Relaxed structures: amorphous Zn48Ge30Ga12W10 oxide

A learned potential made each cell by melting and quenching, and DFT then relaxed it at 0 K.

A cell of the glass, with its volume free (Ga4Ge12O61W4Zn19), relaxed in r2SCAN+rVV10:
100
Lattice="10.8086 0 0 0 10.8086 0 0 0 10.8086" pbc="T T T"
O 1.641 1.104 0.101
O 0.911 3.87 0.065
O 2.618 9.215 0.328
O 3.968 3.315 0.396
Ge 7.359 9.667 0.398
Ga 0.154 2.229 0.527
Ga 1.077 10.125 0.627
W 0.509 5.509 0.728
Zn 7.753 5.697 0.738
O 8.792 8.708 0.674
O 2.253 6.153 0.852
O 4.613 0.531 1.265
Ge 6.076 1.488 1.332
Zn 3.131 1.717 1.334
Zn 4.308 9.359 1.251
O 7.473 0.425 1.488
O 10.775 7.509 1.49
O 6.155 8.905 1.464
O 5.623 5.562 1.714
O 7.917 4.128 1.898
Zn 3.739 5.829 1.939
O 9.962 2.153 2.022
O 0.516 10.582 2.317
O 0.114 4.999 2.374
O 7.884 6.912 2.389
O 3.916 7.743 2.48
O 5.75 2.624 2.648
W 9.38 7.91 2.597
Ge 6.349 4.29 2.667
O 2.14 2.34 2.765
Zn 5.968 7.451 2.813
Zn 9.075 0.687 2.855
Zn 9.537 3.757 2.997
O 8.983 9.564 3.269
O 3.369 4.741 3.537
O 1.584 8.436 3.626
O 3.189 10.321 3.824
Ge 1.37 10.347 3.858
Ge 3.415 8.53 4.007
O 9.917 7.122 4.087
W 2.41 3.394 4.208
O 6.391 5.125 4.226
O 5.165 8.206 4.53
O 9.071 4.174 4.808
O 1.158 1.116 4.866
O 8.696 1.071 4.906
O 0.915 4.106 4.864
O 6.074 0.255 4.965
Zn 0.713 7.761 5.219
Zn 9.019 9.97 5.327
O 0.232 9.774 5.354
Ge 7.477 4.476 5.453
O 3.289 2.807 5.637
Ga 5.991 9.37 5.66
Ge 7.152 1.322 5.812
O 6.637 3 5.847
O 2.804 8.195 5.779
Zn 10.385 5.103 5.877
O 7.701 8.799 5.98
Ge 0.573 0.485 6.45
O 10.589 6.884 6.614
O 7.766 5.629 6.735
Zn 8.645 7.404 6.878
O 2.5 5.483 7.017
Zn 2.092 3.626 7.094
O 4.733 9.757 7.07
Ge 3.085 9.203 7.195
Zn 4.026 6.352 7.292
O 9.858 0.013 7.369
O 0.619 2.076 7.361
O 2.017 10.645 7.444
O 7.108 0.854 7.538
O 5.588 7.146 7.749
O 0.126 4.512 7.818
Zn 1.062 6.355 7.996
O 8.435 3.309 8.178
Ge 10.179 3.046 8.327
O 2.717 8.026 8.404
Zn 7.271 4.914 8.467
Zn 5.784 10.612 8.46
O 9.037 8.353 8.561
O 2.886 2.955 8.749
O 5.493 4.052 8.696
Ge 9.525 10.005 8.898
Zn 2.28 1.016 9.022
O 4.403 1.001 9.201
Zn 7.796 1.781 9.234
Ge 5.779 7.416 9.465
W 4.523 2.845 9.576
O 6.276 9.151 9.71
O 10.004 2.034 9.76
O 7.114 6.308 9.849
O 0.861 6.828 9.849
O 0.139 9.78 9.897
O 8.227 10.757 9.866
Zn 9.81 7.579 10.146
Ga 2.582 7.573 10.277
O 4.379 7.083 10.431
O 6.316 2.238 10.517
O 9.609 5.672 10.776

A cell of the glass, with its volume free (Ga6Ge11O62W4Zn19), relaxed in r2SCAN+rVV10:
102
Lattice="11.0467 0 0 0 11.0467 0 0 0 11.0467" pbc="T T T"
O 9.028 10.639 0.048
Zn 9.52 1.468 0.17
Ge 10.095 9.265 0.164
W 7.899 4.4 0.251
Zn 10.229 6.397 0.439
Zn 2.267 10.229 0.469
O 1 5.936 0.751
O 0.633 1.627 0.903
O 3.873 9.15 0.868
O 4.391 6.26 1.042
O 6.44 10.229 1.202
O 6.446 4.168 1.355
O 8.909 2.704 1.507
O 8.846 5.413 1.572
O 10.498 8.541 1.801
O 4.063 0.341 2.266
W 5.087 9.993 2.303
O 1.492 10.506 2.269
Ge 1.427 6.012 2.434
Ge 0.964 1.099 2.528
Ga 4.067 6.499 2.814
O 2.353 7.469 2.776
Ge 6.153 4.182 3.111
O 2.715 4.978 3.061
Ge 9.014 2.384 3.22
O 10.891 6.273 3.166
O 4.776 8.287 3.258
O 10.469 1.158 3.404
O 5.124 2.813 3.444
Ga 9.277 5.207 3.443
W 9.888 8.166 3.509
Zn 1.926 9.195 3.54
O 8.604 9.363 3.51
O 1.798 2.126 3.695
O 7.803 3.991 3.695
O 5.428 5.621 3.719
O 10.171 3.617 3.954
O 5.889 10.421 3.951
O 7.983 1.333 4.12
Zn 3.293 3.413 4.087
Zn 6.018 1.304 4.236
O 8.824 6.848 4.224
O 0.091 8.87 4.593
Ga 0.301 2.471 4.881
Zn 7.264 9.347 4.915
Ga 4.616 8.285 5.17
O 2.838 9.014 5.181
O 6.469 7.614 5.476
O 1.399 3.522 5.922
O 0.742 6.308 5.908
O 4.097 6.606 5.922
O 1.853 0.19 6.027
O 3.88 3.123 5.958
Zn 8.293 1.126 6.072
O 6.193 1.547 6.164
O 10.415 1.542 6.217
O 6.352 4.503 6.226
Zn 1.176 8.079 6.206
Ge 5.809 6.174 6.293
O 8.028 10.231 6.417
O 4.879 9.587 6.515
Zn 0.04 10.835 6.54
Zn 2.6 1.91 6.749
Ge 5.44 3.034 6.712
Ge 3.147 10.144 6.731
Ge 1.192 4.978 6.887
O 10.823 9.181 7.397
Zn 8.974 8.838 7.593
Zn 6.358 10.268 7.58
O 3.681 0.469 7.723
O 10.639 4.493 7.703
O 2.459 8.75 7.691
O 8.347 2.07 7.767
Zn 3.58 6.926 7.921
Zn 10.157 2.584 7.956
O 5.634 6.59 8.018
O 2.444 5.259 8.07
O 8.601 6.693 8.063
O 1.766 2.277 8.452
O 5.373 2.826 8.488
Ge 9.931 5.787 8.736
O 7.457 8.998 8.723
Ga 7.002 2.002 8.927
Zn 0.966 8.536 8.946
Ga 6.997 7.198 9.144
O 0.322 6.697 9.172
O 6.239 0.339 9.331
Zn 4.393 1.005 9.36
O 10.688 2 9.749
O 3.118 7.281 9.845
Zn 1.936 5.659 10.031
W 1.482 2.17 10.197
O 9.583 4.858 10.223
O 7.1 5.576 10.256
O 7.776 2.788 10.399
O 2.815 0.869 10.549
O 5.928 8.085 10.461
Zn 7.129 9.907 10.452
O 9.265 7.859 10.633
O 0.666 9.582 10.553
O 2.05 3.755 10.672
Ge 4.353 7.623 11.038

A cell of the glass, with its volume free (Ga4Ge12O61W4Zn19), relaxed in r2SCAN+rVV10:
100
Lattice="10.7965 0 0 0 10.7965 0 0 0 10.7965" pbc="T T T"
O 6.744 0.231 0.027
O 2.384 0.992 0.167
O 5.591 8.471 0.295
O 0.152 10.154 0.464
O 3.604 4.148 0.69
Ge 1.936 10.194 0.723
O 6.725 3.12 0.835
Zn 6.946 9.519 1.304
O 4.744 1.519 1.405
O 0.489 7.423 1.367
Zn 2.956 2.471 1.479
Zn 7.588 6.474 1.473
Zn 4.118 8.657 1.628
O 5.833 5.442 1.707
Zn 9.905 8.914 1.661
O 8.68 0.102 1.777
Ge 4.101 5.307 2.011
O 8.157 8.192 2.068
O 3.411 6.911 2.215
O 2.568 9.932 2.309
O 8.458 5.119 2.647
O 1.583 2.118 2.693
O 5.519 9.857 2.695
Zn 6.897 3.905 2.816
Ga 5.309 0.87 3.042
Zn 1.594 6.862 2.984
O 7.007 1.818 3.25
O 0.553 5.206 3.203
O 3.54 4.281 3.278
W 8.491 0.681 3.44
O 9.992 9.617 3.617
Zn 2.377 0.701 3.693
Zn 1.659 3.698 3.731
Ge 9.722 5.331 3.854
O 9.721 1.772 4.079
Zn 8.297 8.227 4.114
O 4.114 1.423 4.243
O 6.457 7.347 4.218
O 1.691 8.134 4.42
O 5.93 4.391 4.507
Zn 5.844 9.176 4.531
O 7.589 10.331 4.516
O 9.605 6.921 4.673
Ge 0.473 9.329 4.797
Zn 4.299 3.238 4.93
O 1.308 0.029 5.129
O 9.385 4.317 5.217
Ge 5.781 6.037 5.176
O 2.403 3.561 5.566
O 4.156 6.47 5.737
O 4.556 9.672 5.743
Zn 3.207 8.183 5.758
Zn 9.896 2.522 5.971
O 0.93 5.968 6.164
O 8.123 8.64 6.274
O 9.764 0.502 6.436
O 10.598 8.858 6.426
Ga 10.294 7.002 6.485
O 5.424 1.803 6.612
Zn 8.126 4.823 6.65
Ge 1.552 4.472 6.793
O 6.476 5.771 6.795
O 8.181 2.91 6.915
Ga 4.543 0.149 7.048
Zn 1.486 10.769 7.026
W 8.792 10.014 7.178
O 2.464 9.115 7.283
O 0.263 3.384 7.369
Ge 6.878 1.989 7.522
O 7.343 0.24 7.563
O 3.02 1.143 7.552
Zn 4.628 5.895 7.658
O 9.091 6.299 7.767
O 2.679 5.108 8.008
O 4.988 10.228 8.726
O 4.312 7.519 8.758
Ga 2.589 8.274 8.849
O 7.173 8.316 8.765
O 1.048 0.51 8.86
O 0.888 7.476 8.925
O 9.503 9.871 8.894
Ge 2.649 1.51 9.245
O 6.81 2.513 9.182
Ge 8.274 7.001 9.199
Zn 10.675 3.298 9.284
O 4.777 4.767 9.26
Ge 5.519 8.697 9.346
O 1.967 3.145 9.584
O 4.367 1.953 9.688
Ge 3.081 4.585 9.742
Ge 10.377 0.328 9.836
O 9.673 1.859 10.033
O 10.478 5.026 10.208
O 7.531 5.911 10.328
O 9.525 7.57 10.312
O 2.176 5.95 10.524
W 0.426 6.614 10.482
Zn 6.118 4.691 10.558
O 2.74 8.975 10.572
W 5.91 1.77 10.694

A cell of the glass, with its volume free (Ga4Ge12O60W4Zn18), relaxed in r2SCAN+rVV10:
98
Lattice="10.83 0 0 0 10.83 0 0 0 10.83" pbc="T T T"
O 3.499 3.717 0.248
Ge 0.288 6.511 0.221
O 3.889 8.768 0.307
Ga 2.591 2.112 0.375
O 6.292 3.173 0.387
Zn 8.174 7.513 0.438
Ge 10.563 3.487 0.534
O 9.201 9.331 0.643
O 0.938 7.909 0.99
O 0.949 10.674 1.137
Ge 4.906 4.005 1.23
Zn 2.763 10.028 1.236
O 6.051 10.357 1.166
W 7.878 2.88 1.344
O 0.152 5.069 1.281
Zn 7.989 10.609 1.326
Zn 4.293 7.131 1.363
Ge 10.748 9.333 1.432
O 5.503 5.604 1.47
O 3.315 1.089 1.768
O 9.833 2.592 1.879
Zn 5.344 1.119 2.138
O 8.374 6.969 2.25
O 7.401 1.498 2.388
O 7.699 4.183 2.478
O 3.038 6.417 2.592
O 4.785 3.005 2.708
O 5.554 8.044 2.68
O 1.654 3.164 2.785
Zn 1.629 5.074 2.778
Zn 6.869 6.01 2.924
O 2.559 9.133 3.102
O 10.567 9.065 3.199
O 7.862 9.861 3.32
Ga 3.154 2.26 3.435
Zn 9.835 7.104 3.414
Zn 0.023 2.422 3.574
O 0.82 6.618 3.687
W 6.148 9.377 3.704
O 5.112 10.812 3.736
Ge 2.34 7.461 3.946
O 0.167 0.566 4.112
Ge 1.477 10.183 4.129
Zn 9.41 10.197 4.366
O 2.677 0.689 4.57
O 6.318 5.805 4.758
O 9.382 5.914 4.947
O 3.345 2.937 5.229
O 9.863 2.935 5.24
O 3.319 6.707 5.271
O 6.146 8.666 5.311
O 1.479 8.868 5.32
O 1.007 4.675 5.371
O 6.238 3.026 5.637
Zn 2.929 4.8 5.696
W 10.15 4.686 5.954
Zn 5.119 7.061 5.988
Ge 6.659 4.697 6.052
Ge 2.907 1.474 6.249
O 9.53 10.607 6.201
O 6.531 0.276 6.389
Zn 10.385 1.502 6.443
O 8.228 4.429 6.835
Ge 6.115 1.841 6.892
O 1.393 1.8 7.08
O 3.183 10.612 7.07
O 9.081 8.006 7.208
Zn 1.83 9.196 7.188
O 5.581 5.37 7.272
O 4.401 1.916 7.499
Zn 6.434 9.573 7.475
Ge 9.616 9.571 7.626
O 2.838 4.743 7.663
O 10.481 5.203 7.659
O 5.511 7.98 7.714
O 2.464 7.568 8.052
Zn 9.173 6.513 8.35
O 0.374 9.903 8.335
O 9.86 1.711 8.43
O 7.118 2.222 8.393
Ga 3.95 0.429 8.625
O 8.216 10.215 8.618
Zn 7.941 4.015 8.825
W 2.828 6.041 8.833
Ga 6.04 6.633 8.812
Zn 0.872 1.043 8.929
Ge 8.369 1.089 9.087
O 5.442 10.443 9.25
O 7.571 5.803 9.274
O 4.395 6.165 9.701
O 2.667 0.832 9.829
O 1.52 5.734 10.05
O 9.732 6.922 10.172
O 6.513 7.989 10.362
O 0.928 2.61 10.505
O 8.97 3.728 10.611
Ge 5.484 9.365 10.659
O 8.206 1.233 10.802

A cell of the glass, with its volume free (Ga6Ge12O61W3Zn19), relaxed in r2SCAN+rVV10:
101
Lattice="10.8987 0 0 0 10.8987 0 0 0 10.8987" pbc="T T T"
O 9.08 2.338 0.141
Zn 2.962 2.597 0.227
O 1.385 1.452 0.437
O 8.408 8.487 0.451
Zn 5.682 0.872 0.634
O 1.958 4.236 0.698
O 10.774 10.059 0.841
O 4.679 2.528 1.027
Ga 9.225 4.016 0.976
W 7.687 6.871 0.958
O 2.592 7.074 1.165
Zn 4.258 9.252 1.199
O 6.007 7.244 1.282
Ge 1.225 0.182 1.594
O 7.867 5.061 1.622
Ge 2.288 5.51 1.841
Zn 9.641 1.623 2.032
O 2.647 10.188 2.088
O 10.408 3.566 2.273
Zn 9.504 9.169 2.254
O 5.85 0.264 2.473
O 8.904 7.269 2.472
Ga 4.336 3.223 2.648
O 3.826 5.052 2.602
O 7.944 2.449 2.777
O 0.326 0.92 2.901
Zn 4.979 6.52 2.86
O 8.72 10.895 2.9
O 1.037 5.772 3.049
O 4.455 8.384 3.145
O 2.719 2.508 3.218
Ge 7.216 0.9 3.299
Zn 7.507 4.165 3.601
Ge 10.859 4.542 3.668
O 5.592 3.361 3.927
O 6.566 5.976 3.854
O 7.285 8.883 3.971
O 10.636 9.108 4.041
Zn 2.883 9.718 3.979
Ga 8.013 7.148 4.07
Zn 10.245 0.078 4.376
O 9.337 5.156 4.362
Ge 5.608 8.993 4.373
O 1.958 0.373 4.828
O 0.835 3.482 4.788
W 2.245 2.091 4.944
O 6.794 1.15 5.014
O 4.644 10.258 5.076
Ge 5.818 2.612 5.55
O 2.159 8.654 5.489
O 3.894 2.346 5.598
Ge 0.391 8.468 5.562
O 0.187 6.765 5.741
O 7.217 3.791 5.79
Zn 6.219 5.653 5.752
O 9.583 0.891 5.93
O 5.561 7.904 5.869
O 8.019 6.887 5.951
Ga 9.624 5.846 6.276
Zn 8.645 2.58 6.446
O 4.622 5.075 6.531
Zn 3.704 8.64 6.626
O 1.414 2.059 6.732
O 9.989 4.036 6.743
Zn 5.687 0.049 6.752
O 10.384 9.334 6.855
O 7.567 10.025 6.896
O 2.005 4.773 7.039
Ga 7.118 8.219 6.985
O 5.826 1.949 7.213
Ge 0.71 3.575 7.206
Ge 9.211 10.653 7.303
O 4.371 9.994 7.845
W 3.51 5.422 7.94
O 3.977 7.182 8.03
O 9.437 6.366 8.062
O 8.848 1.454 8.155
O 6.702 8.133 8.725
Zn 4.931 2.404 8.844
O 0.51 3.293 8.943
O 7.958 3.867 8.904
O 4.281 4.302 9.086
O 1.028 10.589 9.073
Zn 3.074 10.606 9.146
O 9.207 10.029 9.162
Zn 1.173 1.574 9.345
Ge 8.807 5.358 9.25
O 2.167 6.017 9.323
Zn 4.942 8.659 9.258
O 3.267 1.614 9.408
Ge 8.096 2.22 9.553
O 6.508 1.637 9.909
Ge 10.764 9.6 9.947
O 0.323 7.946 10.022
Zn 7.418 9.475 9.971
Zn 0.915 4.793 10.076
O 7.544 6.202 10.167
Ga 2.085 7.554 10.349
O 3.266 8.957 10.29
O 9.958 5.16 10.605
O 5.677 9.918 10.821

A cell of the glass, with its volume free (Ga4Ge12O61W4Zn19), relaxed in r2SCAN+rVV10:
100
Lattice="10.9514 0 0 0 10.9514 0 0 0 10.9514" pbc="T T T"
O 5.507 3.024 0.057
Zn 0.01 9.646 0.111
Ge 2.932 9.515 0.369
Ge 8.123 8.915 0.503
W 5.152 7.62 0.564
O 1.843 2.907 0.816
O 1.421 8.924 1.123
O 2.983 0.256 1.169
O 6.149 0.517 1.202
O 0.053 0.763 1.275
O 1.645 5.579 1.354
O 6.662 8.43 1.356
O 9.436 9.504 1.423
O 5.11 6.122 1.473
Ge 5.847 2.231 1.63
Ge 1.665 1.404 1.673
Zn 10.676 5.18 1.658
O 4.152 8.922 1.858
O 6.822 3.434 2.419
O 10.146 6.872 2.502
O 9.334 4.104 2.598
Zn 4.462 10.784 2.576
O 8.451 1.267 2.67
O 4.709 1.733 2.838
Zn 0.668 8.133 2.777
Zn 5.84 5.049 2.88
Zn 9.814 10.76 2.934
Ge 2.269 5.471 3.009
O 1.914 1.718 3.388
O 3.834 4.66 3.385
W 8.623 2.78 3.604
O 2.195 7.143 3.568
O 0.983 4.579 3.739
O 7.285 6.21 3.714
Zn 3.797 8.115 3.685
O 0.278 9.712 3.82
Zn 3.496 2.763 3.878
Ga 9.19 6.349 3.916
O 4.156 9.95 4.359
O 10.014 2.282 4.58
Zn 0.871 2.931 4.635
O 4.782 6.842 4.772
O 7.395 2.976 4.992
O 8.962 10.368 4.981
Ge 6.488 6.874 5.176
O 7.108 8.467 5.226
O 9.272 5.077 5.282
O 9.942 7.425 5.407
Ga 10.438 9.232 5.38
O 4.375 3.024 5.578
Zn 4.536 5.01 5.643
O 6.138 0.108 5.778
Ge 7.53 10.012 5.926
Zn 5.951 2.001 6.001
W 4.116 10.12 6.206
O 6.451 5.617 6.399
O 1.239 2.677 6.505
Zn 7.807 4.199 6.541
O 2.528 9.423 6.476
Ge 10.116 5.953 6.6
O 0.902 5.857 6.728
O 3.863 0.737 7.053
Zn 3.101 2.843 7.096
O 5.114 9 7.205
O 10.879 9.618 7.17
O 3.513 4.862 7.255
O 9.472 1.265 7.398
Ga 10.692 2.596 7.495
O 9.607 4.162 7.518
O 8.08 9.822 7.594
O 6.586 2.891 7.73
Ge 2.213 5.785 7.878
O 9.371 6.723 8.021
Ge 9.617 10.594 7.986
O 2.744 7.414 8.212
Zn 1.499 8.989 8.259
Zn 4.577 7.778 8.547
O 2.925 2.46 8.991
Zn 3.495 0.672 9.105
O 5.551 1.033 9.331
O 10.911 2.753 9.461
Zn 9.454 4.179 9.468
O 1.761 5.134 9.464
W 6.726 2.847 9.559
O 10.192 10.658 9.634
O 7.492 4.438 9.719
Ge 9.874 6.923 9.689
O 2.361 10.134 9.675
O 0.384 7.897 9.777
O 5.728 7.117 9.899
Ga 1.722 3.337 10.008
O 8.104 1.891 10.158
O 7.595 10.087 10.252
O 8.478 7.545 10.473
O 4.793 9.6 10.497
Ge 6.056 10.812 10.5
Zn 10.037 1.383 10.615
O 10.211 5.46 10.629
Zn 1.687 6.701 10.78
O 3.35 7.704 10.839
